Relaxed structures: Pm-3n V3Si(110) on P63/mcm Hf5Al3N(10-10)

3 cells of V3Si(110) on 2 of Hf5Al3N(10-10), with [1-11] along [1-210]; the film is strained by −0.8% and −1.7% in the plane and +1.1% along its normal. The learned potential PET-MAD placed the film on the substrate, for up to three pairs of terminations. DFT then relaxed up to 6 Å on each side of the interface, with the rest of the substrate held and the rest of the film rigid, and the same atoms of each slab alone.

The interface (24 Al, 40 Hf, 8 N, 24 Si and 72 V atoms), relaxed in r2SCAN+rVV10:
168
Lattice="0 8.0311 0 -11.2574 0 0 0 0 40.32" pbc="T T F"
Al -9.843 2.462 7.072
Al -4.215 2.462 7.072
Al -7.034 5.57 7.073
Al -1.405 5.57 7.073
Hf -8.442 0 7.651
Hf -5.628 0 7.651
Hf -2.813 0 7.651
Hf 0.001 0 7.651
Hf -7.034 3.095 8.457
Hf -1.406 3.095 8.457
Hf -9.848 4.934 8.458
Hf -4.219 4.934 8.458
Al -7.036 0.77 9.982
Al -1.407 0.77 9.982
Hf -9.848 2.196 9.965
Hf -4.219 2.196 9.965
N -8.442 4.015 9.996
N -5.628 4.013 9.998
N -2.813 4.015 9.996
N 0.001 4.013 9.998
Hf -7.032 5.831 9.965
Hf -1.404 5.831 9.965
Al -9.849 7.258 9.982
Al -4.221 7.258 9.982
Hf -7.033 3.109 11.57
Hf -1.404 3.109 11.57
Hf -9.849 4.923 11.569
Hf -4.22 4.923 11.569
Hf -8.443 0 12.301
Hf -5.629 0 12.301
Hf -2.814 0 12.301
Hf 0 0 12.301
Al -9.85 2.395 12.79
Al -4.221 2.395 12.79
Al -7.036 5.636 12.79
Al -1.407 5.636 12.79
Al -7.036 1.621 14.13
Al -1.407 1.621 14.13
Al -9.85 6.41 14.13
Al -4.221 6.41 14.13
Hf -8.443 4.016 14.619
Hf -5.629 4.016 14.619
Hf -2.814 4.016 14.619
Hf 0 4.016 14.619
Hf -4.221 0.919 15.314
Hf -9.827 0.886 15.397
Hf -7.038 7.106 15.39
Hf -1.382 7.133 15.366
N -5.64 0.014 16.904
Hf -1.393 1.83 16.924
Al -9.752 3.259 16.898
Al -4.283 3.278 16.94
Al -1.445 4.806 16.888
Hf -4.223 6.193 16.869
N -2.79 8.002 16.885
N -8.439 0.061 17.041
Hf -7.035 1.819 16.978
Al -7.058 4.726 17.021
Hf -9.841 6.226 17.015
N -11.253 8.021 17.011
Hf -4.122 0.887 18.325
Hf -7.063 7.122 18.485
Hf -1.445 7.103 18.526
Hf -9.997 0.971 18.573
Hf -0.102 3.693 19.052
Hf -2.798 4.152 19.248
Hf -5.692 3.712 19.427
Hf -8.703 3.982 19.438
Al -4.579 6.261 19.6
Al -1.75 1.585 19.936
Al -9.479 6.662 20.029
Al -5.666 0.52 20.437
V -0.292 5.372 21.045
V -7.309 2.341 21.083
V -7.361 5.337 21.064
V -3.116 7.682 21.085
V -0.218 7.928 21.12
V -3.972 2.401 21.164
V -9.331 1.104 21.781
V -11.064 2.5 21.821
V -3.668 5.042 21.897
V -7.628 7.703 21.914
V -1.829 3.628 21.951
V -5.536 6.465 22.07
V -8.799 3.845 22.544
V -2.264 1.062 22.647
V -6.066 3.7 22.639
V -9.808 6.375 22.6
V -5.094 1.141 22.79
V -1.344 6.518 22.772
Si -11.203 4.441 23.548
Si -11.15 0.45 23.567
Si -7.484 1.755 23.57
Si -3.69 3.101 23.617
Si -7.449 5.759 23.605
Si -3.674 7.134 23.596
V -9.79 2.455 24.341
V -1.322 2.427 24.37
V -5.101 5.103 24.373
V -2.288 5.095 24.402
V -8.872 7.777 24.376
V -6.035 7.783 24.369
V -3.684 1.089 25.224
V -5.586 2.446 25.215
V -7.444 3.774 25.187
V -9.323 5.096 25.193
V -11.175 6.439 25.187
V -1.792 7.782 25.221
V -10.708 1.092 26.013
V -7.906 1.091 26.019
V -3.198 3.773 26.041
V -0.398 3.766 26.015
V -6.966 6.455 26.048
V -4.154 6.45 26.037
Si -5.557 0.426 26.869
Si -1.805 1.763 26.87
Si -9.31 3.103 26.869
Si -5.557 4.44 26.87
Si -1.805 5.78 26.869
Si -9.31 7.117 26.87
V -6.964 2.43 27.718
V -4.151 2.436 27.716
V -10.717 5.107 27.718
V -7.904 5.113 27.716
V -3.212 7.785 27.718
V -0.399 7.79 27.716
V -9.309 1.093 28.525
V -11.185 2.434 28.531
V -1.804 3.771 28.525
V -3.68 5.111 28.531
V -5.556 6.448 28.525
V -7.433 7.788 28.531
V -5.088 1.09 29.356
V -2.273 1.099 29.355
V -8.841 3.767 29.356
V -6.025 3.776 29.355
V -1.336 6.444 29.356
V -9.778 6.453 29.355
Si -11.195 0.413 30.194
Si -7.426 1.775 30.195
Si -3.69 3.09 30.194
Si -11.178 4.452 30.195
Si -7.443 5.767 30.194
Si -3.673 7.129 30.195
V -9.828 2.367 30.992
V -1.289 2.498 30.993
V -2.323 5.044 30.992
V -5.042 5.175 30.993
V -6.076 7.721 30.992
V -8.794 7.852 30.993
V -3.679 1.094 31.819
V -5.557 2.433 31.834
V -7.431 3.772 31.819
V -9.309 5.11 31.834
V -11.184 6.449 31.819
V -1.804 7.787 31.834
V -10.764 1.025 32.744
V -7.85 1.164 32.741
V -3.259 3.702 32.744
V -0.345 3.841 32.741
V -7.011 6.379 32.744
V -4.098 6.518 32.741
Si -5.586 0.37 33.309
Si -1.77 1.815 33.311
Si -9.338 3.047 33.309
Si -5.522 4.492 33.311
Si -1.833 5.724 33.309
Si -9.275 7.169 33.311

The strained slab of Pm-3n V3Si(110) alone (24 Si and 72 V atoms), relaxed in r2SCAN+rVV10:
96
Lattice="0 8.0311 0 -11.2574 0 0 0 0 25.6" pbc="T T F"
V -7.116 2.26 6.724
V -4.069 2.585 6.724
V -10.868 4.937 6.724
V -7.822 5.262 6.724
V -3.363 7.614 6.724
V -0.317 7.939 6.724
V -9.345 1.085 7.539
V -11.222 2.424 7.532
V -1.84 3.762 7.539
V -3.717 5.101 7.533
V -5.593 6.439 7.539
V -7.47 7.777 7.533
V -2.338 1.04 8.098
V -5.095 1.131 8.097
V -6.09 3.717 8.097
V -8.848 3.808 8.098
V -9.843 6.394 8.098
V -1.343 6.485 8.097
Si -11.227 0.408 9.138
Si -7.463 1.762 9.138
Si -3.722 3.085 9.138
Si -11.216 4.439 9.138
Si -7.474 5.762 9.138
Si -3.711 7.116 9.138
V -9.821 2.412 9.946
V -1.364 2.436 9.945
V -5.117 5.113 9.945
V -2.316 5.089 9.946
V -8.869 7.79 9.945
V -6.069 7.766 9.946
V -3.716 1.085 10.744
V -7.469 3.762 10.744
V -11.221 6.439 10.744
V -5.593 2.424 10.757
V -9.345 5.101 10.757
V -1.84 7.778 10.757
V -10.75 1.083 11.574
V -7.939 1.088 11.574
V -3.245 3.76 11.574
V -0.435 3.765 11.574
V -6.997 6.437 11.574
V -4.187 6.442 11.574
Si -5.593 0.417 12.422
Si -1.84 1.754 12.422
Si -9.345 3.094 12.422
Si -5.593 4.431 12.422
Si -1.84 5.771 12.422
Si -9.345 7.108 12.422
V -7 2.421 13.27
V -4.186 2.427 13.268
V -10.752 5.098 13.27
V -7.939 5.104 13.268
V -3.247 7.776 13.27
V -0.434 7.782 13.268
V -9.344 1.084 14.078
V -11.22 2.425 14.083
V -1.839 3.762 14.078
V -3.715 5.102 14.083
V -5.592 6.439 14.078
V -7.468 7.779 14.083
V -5.123 1.081 14.908
V -2.308 1.09 14.908
V -8.876 3.758 14.908
V -6.061 3.767 14.908
V -9.813 6.444 14.908
V -1.371 6.435 14.908
Si -11.231 0.404 15.746
Si -7.461 1.766 15.748
Si -3.726 3.081 15.746
Si -11.214 4.443 15.748
Si -7.478 5.758 15.746
Si -3.709 7.12 15.748
V -9.863 2.358 16.545
V -1.325 2.489 16.546
V -2.358 5.035 16.545
V -5.077 5.166 16.546
V -6.111 7.712 16.545
V -8.829 7.843 16.546
V -3.714 1.085 17.371
V -5.592 2.424 17.386
V -7.467 3.763 17.371
V -9.345 5.101 17.386
V -11.219 6.439 17.371
V -1.84 7.778 17.386
V -10.799 1.016 18.296
V -7.886 1.155 18.294
V -3.294 3.693 18.296
V -0.381 3.832 18.294
V -7.046 6.37 18.296
V -4.133 6.509 18.294
Si -5.621 0.361 18.862
Si -1.805 1.806 18.864
Si -9.374 3.038 18.862
Si -5.558 4.483 18.864
Si -1.869 5.715 18.862
Si -9.31 7.16 18.864

The interface (24 Al, 40 Hf, 8 N, 24 Si and 72 V atoms), relaxed in r2SCAN+rVV10:
168
Lattice="0 8.0311 0 -11.2574 0 0 0 0 40.32" pbc="T T F"
Al -9.843 2.462 6.871
Al -4.215 2.462 6.871
Al -7.034 5.57 6.872
Al -1.405 5.57 6.872
Hf -8.442 0 7.45
Hf -2.813 0 7.45
Hf -5.628 0 7.45
Hf 0.001 0 7.45
Hf -7.034 3.095 8.256
Hf -1.406 3.095 8.256
Hf -9.848 4.934 8.257
Hf -4.219 4.934 8.257
Al -7.036 0.77 9.781
Al -1.407 0.77 9.781
Hf -9.848 2.196 9.764
Hf -4.219 2.196 9.764
N -8.442 4.015 9.795
N -5.628 4.013 9.797
N -2.813 4.015 9.795
N 0.001 4.013 9.797
Hf -7.032 5.831 9.764
Hf -1.404 5.831 9.764
Al -9.849 7.258 9.781
Al -4.221 7.258 9.781
Hf -7.033 3.109 11.369
Hf -1.404 3.109 11.369
Hf -9.849 4.923 11.368
Hf -4.22 4.923 11.368
Hf -8.443 0 12.1
Hf -5.629 0 12.1
Hf -2.814 0 12.1
Hf 0 0 12.1
Al -9.85 2.395 12.589
Al -4.221 2.395 12.589
Al -7.036 5.636 12.589
Al -1.407 5.636 12.589
Al -7.036 1.621 13.929
Al -1.407 1.621 13.929
Al -9.85 6.41 13.929
Al -4.221 6.41 13.929
Hf -8.443 4.016 14.418
Hf -5.629 4.016 14.418
Hf -2.814 4.016 14.418
Hf 0 4.016 14.418
Hf -9.854 0.885 15.185
Hf -4.233 0.92 15.158
Hf -7.032 7.11 15.158
Hf -1.394 7.146 15.197
N -2.803 0.036 16.706
Hf -7.058 1.805 16.719
Al -9.841 3.228 16.742
Al -4.477 3.271 16.709
Al -1.315 4.813 16.694
Hf -4.17 6.248 16.687
N -8.443 8.005 16.737
N -5.627 8.017 16.727
Hf -1.42 1.786 16.785
Al -6.896 4.75 16.766
Hf -9.833 6.175 16.791
N -11.246 8.023 16.853
Hf -9.783 0.896 18.313
Hf -4.271 0.936 18.309
Hf -7.07 7.107 18.265
Hf -1.245 7.089 18.418
Hf -2.837 3.834 18.697
Hf -8.39 4.111 19.023
Hf -11.223 4.063 19.071
Al -3.801 6.507 19.363
Al -6.956 1.731 19.517
Hf -5.581 4.136 19.482
Al -9.664 6.474 19.93
Al -1.916 1.337 19.973
Si -5.789 7.623 20.523
Si -9.648 2.335 20.584
Si -1.98 5.168 20.67
V -11.032 0.34 21.146
V -8.166 0.345 21.19
V -3.612 3.013 21.244
V -7.318 5.7 21.173
V -0.663 3.161 21.404
V -4.351 5.689 21.51
V -7.615 3.113 21.901
V -3.917 0.393 22.024
V -5.734 1.685 22.017
V -9.542 4.417 21.964
V -0.146 5.824 22.067
V -2.052 7.171 22.061
V -1.548 1.83 22.746
V -9.075 7.142 22.689
V -5.315 4.431 22.762
V -10.025 1.751 22.907
V -6.274 7.066 22.885
V -2.509 4.407 22.987
Si -7.646 1.108 23.655
Si -3.91 2.418 23.725
Si -7.687 5.094 23.669
Si -0.15 7.817 23.696
Si -0.099 3.818 23.755
Si -3.886 6.497 23.797
V -5.317 0.448 24.514
V -2.482 0.472 24.503
V -9.029 3.101 24.515
V -6.242 3.12 24.486
V -9.977 5.83 24.499
V -1.526 5.821 24.528
V -9.505 0.433 25.344
V -0.141 1.769 25.347
V -7.659 7.116 25.344
V -2.018 3.11 25.366
V -3.905 4.439 25.376
V -5.807 5.776 25.365
V -7.183 1.76 26.172
V -4.371 1.77 26.173
V -10.935 4.437 26.172
V -8.124 4.447 26.173
V -3.43 7.114 26.172
V -0.619 7.124 26.173
Si -2.025 1.097 27.019
Si -9.53 2.434 27.019
Si -5.777 3.774 27.019
Si -2.025 5.111 27.019
Si -9.53 6.451 27.019
Si -5.777 7.788 27.019
V -10.937 0.424 27.868
V -8.124 0.43 27.866
V -3.432 3.101 27.868
V -0.619 3.107 27.866
V -7.184 5.778 27.868
V -4.371 5.784 27.866
V -3.897 0.425 28.674
V -5.781 1.766 28.668
V -7.649 3.102 28.674
V -9.534 4.443 28.668
V -0.144 5.779 28.674
V -2.029 7.12 28.668
V -9.984 1.79 29.528
V -1.554 1.762 29.501
V -5.307 4.439 29.501
V -2.479 4.467 29.528
V -9.059 7.116 29.501
V -6.231 7.144 29.528
Si -7.658 1.091 30.316
Si -3.905 2.431 30.311
Si -0.153 3.768 30.316
Si -7.658 5.108 30.311
Si -3.905 6.445 30.316
Si -0.153 7.785 30.311
V -2.55 0.352 31.172
V -6.303 3.029 31.172
V -10.055 5.706 31.172
V -5.281 0.467 31.282
V -9.033 3.144 31.282
V -1.528 5.821 31.282
V -9.53 0.385 31.918
V -0.173 1.756 31.916
V -2.025 3.062 31.918
V -3.925 4.433 31.916
V -5.777 5.739 31.918
V -7.678 7.11 31.916
V -7.234 1.72 32.787
V -4.28 1.903 32.796
V -10.986 4.397 32.787
V -8.032 4.58 32.796
V -3.481 7.074 32.787
V -0.527 7.258 32.796
Si -2.049 1.061 33.51
Si -5.801 3.738 33.51
Si -9.554 6.415 33.51

The strained slab of Pm-3n V3Si(110) alone (24 Si and 72 V atoms), relaxed in r2SCAN+rVV10:
96
Lattice="0 8.0311 0 -11.2574 0 0 0 0 26.88" pbc="T T F"
Si -9.487 2.506 6.9
Si -1.982 5.183 6.901
Si -5.735 7.859 6.9
V -7.95 0.685 7.615
V -0.445 3.362 7.615
V -4.198 6.039 7.615
V -10.922 0.462 7.671
V -3.417 3.138 7.672
V -7.171 5.816 7.671
V -3.862 0.453 8.524
V -5.773 1.803 8.521
V -7.614 3.13 8.524
V -9.526 4.48 8.521
V -0.11 5.807 8.525
V -2.021 7.157 8.521
V -10.021 1.748 9.238
V -1.512 1.847 9.171
V -2.516 4.425 9.238
V -5.264 4.524 9.171
V -6.269 7.102 9.238
V -9.017 7.202 9.171
Si -7.644 1.119 10.132
Si -3.889 2.469 10.132
Si -0.139 3.796 10.132
Si -7.642 5.146 10.132
Si -3.891 6.473 10.132
Si -0.137 7.824 10.132
V -2.49 0.456 10.931
V -6.243 3.133 10.931
V -9.995 5.81 10.931
V -5.288 0.457 10.963
V -9.04 3.134 10.963
V -1.535 5.811 10.963
V -9.523 0.439 11.765
V -0.149 1.786 11.758
V -2.018 3.116 11.765
V -3.902 4.463 11.758
V -5.77 5.793 11.765
V -7.654 7.14 11.758
V -7.183 1.772 12.592
V -4.372 1.781 12.594
V -10.936 4.449 12.592
V -8.124 4.458 12.594
V -3.431 7.126 12.592
V -0.619 7.135 12.594
Si -2.025 1.108 13.439
Si -9.53 2.446 13.44
Si -5.778 3.785 13.439
Si -2.025 5.123 13.44
Si -9.53 6.462 13.439
Si -5.777 7.8 13.44
V -10.937 0.436 14.288
V -8.124 0.442 14.286
V -3.432 3.113 14.288
V -0.619 3.119 14.286
V -7.185 5.79 14.288
V -4.372 5.796 14.286
V -3.897 0.436 15.095
V -5.782 1.778 15.088
V -7.65 3.113 15.095
V -9.534 4.455 15.088
V -0.145 5.79 15.095
V -2.029 7.132 15.088
V -9.984 1.802 15.948
V -1.555 1.773 15.921
V -5.307 4.45 15.921
V -2.479 4.479 15.948
V -9.06 7.128 15.921
V -6.231 7.156 15.948
Si -7.658 1.103 16.736
Si -3.906 2.442 16.731
Si -0.153 3.78 16.736
Si -7.658 5.119 16.731
Si -3.906 6.457 16.736
Si -0.153 7.796 16.731
V -2.551 0.364 17.593
V -6.303 3.041 17.593
V -10.056 5.718 17.593
V -5.281 0.479 17.702
V -9.034 3.156 17.702
V -1.529 5.833 17.702
V -9.53 0.396 18.339
V -0.173 1.767 18.336
V -2.025 3.073 18.339
V -3.926 4.444 18.336
V -5.778 5.75 18.339
V -7.678 7.121 18.336
V -7.234 1.732 19.207
V -4.28 1.915 19.216
V -10.987 4.409 19.207
V -8.033 4.592 19.216
V -3.482 7.085 19.207
V -0.528 7.269 19.216
Si -2.049 1.072 19.93
Si -5.801 3.749 19.93
Si -9.554 6.426 19.93

The interface (24 Al, 40 Hf, 8 N, 24 Si and 72 V atoms), relaxed in r2SCAN+rVV10:
168
Lattice="0 8.0311 0 -11.2574 0 0 0 0 40.32" pbc="T T F"
Al -9.843 2.462 7.038
Al -4.215 2.462 7.038
Al -7.034 5.57 7.039
Al -1.405 5.57 7.039
Hf -8.442 0 7.617
Hf -5.628 0 7.617
Hf -2.813 0 7.617
Hf 0.001 0 7.617
Hf -7.034 3.095 8.423
Hf -1.406 3.095 8.423
Hf -9.848 4.934 8.424
Hf -4.219 4.934 8.424
Al -7.036 0.77 9.948
Al -1.407 0.77 9.948
Hf -9.848 2.196 9.931
Hf -4.219 2.196 9.931
Hf -7.032 5.831 9.931
Hf -1.404 5.831 9.931
Al -9.849 7.258 9.948
Al -4.221 7.258 9.948
N -8.442 4.015 9.962
N -5.628 4.013 9.964
N -2.813 4.015 9.962
N 0.001 4.013 9.964
Hf -7.033 3.109 11.536
Hf -1.404 3.109 11.536
Hf -9.849 4.923 11.535
Hf -4.22 4.923 11.535
Hf -8.443 0 12.267
Hf -5.629 0 12.267
Hf -2.814 0 12.267
Hf 0 0 12.267
Al -9.85 2.395 12.755
Al -4.221 2.395 12.755
Al -7.036 5.636 12.755
Al -1.407 5.636 12.755
Al -7.036 1.621 14.096
Al -1.407 1.621 14.096
Al -9.85 6.41 14.096
Al -4.221 6.41 14.096
Hf -8.443 4.016 14.585
Hf -5.629 4.016 14.585
Hf -2.814 4.016 14.585
Hf 0 4.016 14.585
Hf -9.84 0.948 15.33
Hf -4.219 0.867 15.324
Hf -7.029 7.111 15.338
Hf -1.409 7.105 15.328
Al -4.285 3.179 16.811
Hf -9.853 6.239 16.833
N -8.393 0.033 16.881
Hf -1.385 1.806 16.852
Al -1.213 4.776 16.942
N -11.219 8.022 16.88
N -5.577 8.002 16.9
N -2.775 8.019 16.91
Hf -6.992 1.807 16.979
Al -9.883 3.324 17.019
Al -7.246 4.729 16.962
Hf -4.164 6.186 16.96
Hf -9.746 0.883 18.447
Hf -6.89 7.089 18.433
Hf -4.096 0.938 18.483
Hf -1.343 7.169 18.475
Hf -2.813 3.836 18.945
Hf -5.611 4.088 19.065
Al -1.062 1.671 19.542
Al -9.402 6.428 19.457
Hf -8.497 3.67 19.581
Hf -0.082 4.29 19.677
Al -3.951 6.452 19.844
Al -6.784 1.41 19.906
Si -2.626 0.506 20.99
Si -10.165 1.972 21.021
Si -6.225 7.234 21.093
Si -2.494 4.636 21.318
Si -6.362 3.306 21.38
V -0.229 7.85 21.441
V -8.578 0.012 21.539
Si -10.113 5.848 21.507
V -4.053 2.489 21.651
V -7.713 5.293 21.701
V -4.869 5.233 21.84
V -1.181 2.66 21.885
V -6.328 1.205 22.733
V -8.229 2.513 22.698
V -10.092 3.812 22.732
V -2.572 6.633 22.709
V -4.413 7.918 22.661
V -0.707 5.222 22.865
V -10.589 1.175 23.362
V -2.096 1.243 23.424
V -6.811 6.551 23.429
V -3.083 3.844 23.548
V -5.814 3.966 23.594
V -9.526 6.658 23.588
Si -8.193 0.565 24.341
Si -4.458 1.895 24.331
Si -8.204 4.567 24.316
Si -4.43 5.933 24.347
Si -0.668 7.275 24.342
Si -0.712 3.183 24.373
V -9.607 2.546 25.132
V -10.55 5.214 25.142
V -5.833 7.919 25.143
V -3.048 7.934 25.123
V -6.826 2.539 25.152
V -2.092 5.262 25.155
V -0.692 1.211 25.99
V -2.586 2.555 25.994
V -4.457 3.91 25.988
V -6.325 5.24 25.997
V -8.205 6.585 25.974
V -10.063 7.917 25.98
V -7.731 1.218 26.821
V -4.919 1.228 26.822
V -8.672 3.905 26.822
V -0.226 3.895 26.821
V -3.979 6.572 26.821
V -1.167 6.582 26.822
Si -2.573 0.555 27.667
Si -10.078 1.892 27.668
Si -6.326 3.232 27.667
Si -2.573 4.569 27.668
Si -10.078 5.909 27.667
Si -6.325 7.246 27.668
V -3.975 2.564 28.482
V -1.171 2.558 28.481
V -7.728 5.241 28.482
V -4.923 5.236 28.481
V -8.676 7.912 28.481
V -0.223 7.918 28.482
V -6.325 1.222 29.301
V -8.201 2.561 29.308
V -10.077 3.898 29.301
V -0.696 5.238 29.308
V -2.572 6.575 29.301
V -4.448 7.915 29.308
V -10.538 1.239 30.158
V -2.112 1.205 30.159
V -5.864 3.882 30.159
V -3.033 3.916 30.158
V -9.617 6.559 30.159
V -6.785 6.593 30.158
Si -8.202 0.553 30.924
Si -4.449 1.89 30.925
Si -0.697 3.23 30.924
Si -8.202 4.567 30.925
Si -4.449 5.907 30.924
Si -0.697 7.244 30.925
V -6.835 2.501 31.907
V -9.567 2.619 31.906
V -10.588 5.178 31.907
V -2.062 5.296 31.906
V -3.083 7.855 31.907
V -5.815 7.973 31.906
V -0.703 1.22 32.52
V -2.573 2.564 32.522
V -4.455 3.897 32.52
V -6.326 5.241 32.522
V -8.208 6.574 32.52
V -10.078 7.918 32.522
V -7.81 1.104 33.35
V -4.831 1.329 33.35
V -0.305 3.781 33.35
V -8.584 4.006 33.35
V -4.058 6.458 33.35
V -1.079 6.683 33.35

The strained slab of Pm-3n V3Si(110) alone (24 Si and 72 V atoms), relaxed in r2SCAN+rVV10:
96
Lattice="0 8.0311 0 -11.2574 0 0 0 0 25.6" pbc="T T F"
Si -2.49 0.627 6.705
Si -10.115 1.792 6.705
Si -6.243 3.303 6.705
Si -2.61 4.469 6.705
Si -9.995 5.98 6.705
Si -6.362 7.146 6.705
V -4.009 2.469 7.302
V -1.091 2.627 7.302
V -7.762 5.146 7.302
V -4.843 5.303 7.302
V -0.257 7.823 7.302
V -8.596 7.981 7.301
V -6.303 1.209 8.146
V -10.055 3.886 8.146
V -2.551 6.564 8.146
V -8.179 2.548 8.158
V -0.674 5.225 8.158
V -4.426 7.902 8.158
V -10.574 1.145 9.041
V -2.032 1.275 9.041
V -3.069 3.822 9.041
V -5.785 3.951 9.041
V -6.821 6.499 9.041
V -9.537 6.629 9.041
Si -8.166 0.557 9.85
Si -0.661 3.234 9.85
Si -4.414 5.91 9.85
Si -4.44 1.863 9.85
Si -8.192 4.54 9.85
Si -0.687 7.217 9.85
V -6.781 2.545 10.668
V -9.578 2.551 10.668
V -10.533 5.222 10.668
V -2.073 5.229 10.668
V -5.825 7.906 10.668
V -3.028 7.899 10.668
V -0.674 1.21 11.489
V -2.55 2.548 11.503
V -4.426 3.887 11.489
V -6.303 5.225 11.503
V -8.179 6.564 11.489
V -10.056 7.902 11.503
V -7.709 1.205 12.334
V -4.897 1.214 12.335
V -8.649 3.892 12.335
V -0.204 3.882 12.334
V -3.956 6.559 12.334
V -1.145 6.569 12.335
Si -2.551 0.541 13.181
Si -10.056 1.879 13.181
Si -6.303 3.219 13.181
Si -2.551 4.556 13.181
Si -10.056 5.896 13.181
Si -6.303 7.233 13.181
V -1.148 2.546 13.994
V -3.953 2.551 13.995
V -7.705 5.228 13.995
V -4.901 5.223 13.994
V -8.653 7.899 13.994
V -0.2 7.905 13.995
V -6.302 1.208 14.814
V -8.178 2.548 14.821
V -10.055 3.885 14.814
V -0.673 5.225 14.821
V -2.55 6.562 14.814
V -4.426 7.902 14.821
V -10.515 1.226 15.671
V -2.089 1.192 15.673
V -5.842 3.869 15.673
V -3.011 3.903 15.671
V -9.594 6.546 15.673
V -6.763 6.58 15.671
Si -8.179 0.54 16.437
Si -4.427 1.877 16.439
Si -0.674 3.217 16.437
Si -8.179 4.554 16.439
Si -4.427 5.894 16.437
Si -0.674 7.231 16.439
V -6.813 2.488 17.421
V -9.545 2.606 17.419
V -10.565 5.165 17.421
V -2.04 5.283 17.419
V -3.06 7.842 17.421
V -5.792 7.96 17.419
V -0.68 1.207 18.033
V -2.551 2.551 18.036
V -4.433 3.885 18.033
V -6.303 5.228 18.036
V -8.185 6.561 18.033
V -10.056 7.905 18.036
V -7.788 1.091 18.864
V -4.809 1.316 18.863
V -0.283 3.768 18.864
V -8.561 3.993 18.863
V -4.035 6.445 18.864
V -1.056 6.67 18.863
